Relaxed crystal structures

Ba3Au8 (C2/m), relaxed in r2SCAN:
{"group": "C2/m", "cell": {"a": 18.896, "b": 4.565, "c": 7.889, "beta": 120.26}, "sites": [["Ba", "2c", 0, 0, 0.5], ["Ba", "4i", 0.1499, 0, 0.1907], ["Au", "4i", 0.3643, 0, 0.5078], ["Au", "4i", 0.3335, 0, 0.1172], ["Au", "4i", 0.2058, 0, 0.7242], ["Au", "4i", 0.4867, 0, 0.1576]]}

Ba3Ag8 (C2/m), relaxed in r2SCAN:
{"group": "C2/m", "cell": {"a": 18.771, "b": 4.674, "c": 7.947, "beta": 119.89}, "sites": [["Ba", "2c", 0, 0, 0.5], ["Ba", "4i", 0.147, 0, 0.184], ["Ag", "4i", 0.3608, 0, 0.5021], ["Ag", "4i", 0.3271, 0, 0.117], ["Ag", "4i", 0.2044, 0, 0.7232], ["Ag", "4i", 0.4875, 0, 0.1588]]}

CoZn4 (I4/m), relaxed in r2SCAN:
{"group": "I4/m", "cell": {"a": 6.089, "c": 3.496}, "sites": [["Co", "2a", 0, 0, 0], ["Zn", "8h", 0.2082, 0.4002, 0]]}

CoZn4 (P213), relaxed in r2SCAN:
{"group": "P2_13", "cell": {"a": 6.398}, "sites": [["Co", "4a", 0.6921, 0.6921, 0.6921], ["Zn", "4a", 0.06, 0.06, 0.06], ["Zn", "12b", 0.1268, 0.194, 0.4573]]}
